Relaxed crystal structures

HgC2O2N2 (Cmce), relaxed in r2SCAN:
{"group": "Cmce", "cell": {"a": 5.473, "b": 10.451, "c": 7.753}, "sites": [["Hg", "4a", 0, 0, 0], ["C", "8f", 0, 0.82, 0.0904], ["N", "8f", 0, 0.7109, 0.1198], ["O", "8f", 0, 0.5964, 0.1506]]}

Bi2O2(CN2) (Fmmm), relaxed in r2SCAN:
{"group": "Fmmm", "cell": {"a": 5.66, "b": 6.034, "c": 12.337}, "sites": [["Bi", "8i", 0, 0, 0.3429], ["C", "4a", 0, 0, 0], ["O", "8f", 0.25, 0.25, 0.25], ["N", "8g", 0.2168, 0, 0]]}

Li2Lu2ON2 (R-3m), relaxed in r2SCAN:
{"group": "R-3m", "cell": {"a": 3.36, "c": 24.553}, "sites": [["O", "3a", 0, 0, 0], ["Lu", "6c", 0, 0, 0.3938], ["N", "6c", 0, 0, 0.2281], ["Li", "6c", 0, 0, 0.1427]]}

Li2Ta2CN2 (R-3m), relaxed in r2SCAN:
{"group": "R-3m", "cell": {"a": 3.147, "c": 23.966}, "sites": [["C", "3a", 0, 0, 0], ["Ta", "6c", 0, 0, 0.3845], ["N", "6c", 0, 0, 0.2293], ["Li", "6c", 0, 0, 0.1383]]}

Li2Hf2CN2 (R-3m), relaxed in r2SCAN:
{"group": "R-3m", "cell": {"a": 3.261, "c": 24.329}, "sites": [["C", "3a", 0, 0, 0], ["Hf", "6c", 0, 0, 0.3894], ["N", "6c", 0, 0, 0.2285], ["Li", "6c", 0, 0, 0.1406]]}

Li2Ta2AlN2 (P63/mmc), relaxed in r2SCAN:
{"group": "P6_3/mmc", "cell": {"a": 3.043, "c": 19.976}, "sites": [["Ta", "4e", 0, 0, 0.1396], ["Al", "2d", "1/3", "2/3", 0.75], ["N", "4f", "1/3", "2/3", 0.0768], ["Li", "4f", "1/3", "2/3", 0.9643]]}

Li2Ta2CN2 (P63mc), no spin, relaxed in r2SCAN:
{"group": "P6_3mc", "cell": {"a": 3.119, "c": 16.228}, "sites": [["C", "2a", 0, 0, 0], ["Ta", "2b", "1/3", "2/3", 0.0807], ["N", "2a", 0, 0, 0.1618], ["Li", "2b", "1/3", "2/3", 0.7089], ["Li", "2a", 0, 0, 0.2946], ["N", "2b", "1/3", "2/3", 0.8489], ["Ta", "2b", "1/3", "2/3", 0.4268]]}

Li2Nb2CN2 (P63mc), relaxed in r2SCAN:
{"group": "P6_3mc", "cell": {"a": 3.131, "c": 16.233}, "sites": [["C", "2a", 0, 0, 0], ["Nb", "2b", "1/3", "2/3", 0.0803], ["N", "2a", 0, 0, 0.1614], ["Li", "2b", "1/3", "2/3", 0.7085], ["Li", "2a", 0, 0, 0.2941], ["N", "2b", "1/3", "2/3", 0.8478], ["Nb", "2b", "1/3", "2/3", 0.4256]]}

Li2W2CN2 (P63/mmc), relaxed in r2SCAN:
{"group": "P6_3/mmc", "cell": {"a": 2.941, "c": 17.16}, "sites": [["W", "4e", 0, 0, 0.1685], ["C", "2c", "1/3", "2/3", 0.25], ["N", "4f", "1/3", "2/3", 0.0924], ["Li", "4f", "1/3", "2/3", 0.956]]}

LiHf2N2Cl2 (R-3m), relaxed in r2SCAN:
{"group": "R-3m", "cell": {"a": 3.642, "c": 28.954}, "sites": [["Li", "3a", 0, 0, 0], ["Hf", "6c", 0, 0, 0.2062], ["N", "6c", 0, 0, 0.1324], ["Cl", "6c", 0, 0, 0.3836]]}

Li2Re2CN2 (P63/mmc), relaxed in r2SCAN:
{"group": "P6_3/mmc", "cell": {"a": 2.869, "c": 21.533}, "sites": [["Re", "4e", 0, 0, 0.1856], ["C", "2c", "1/3", "2/3", 0.25], ["N", "4f", "1/3", "2/3", 0.1279], ["Li", "4f", "1/3", "2/3", 0.9288]]}
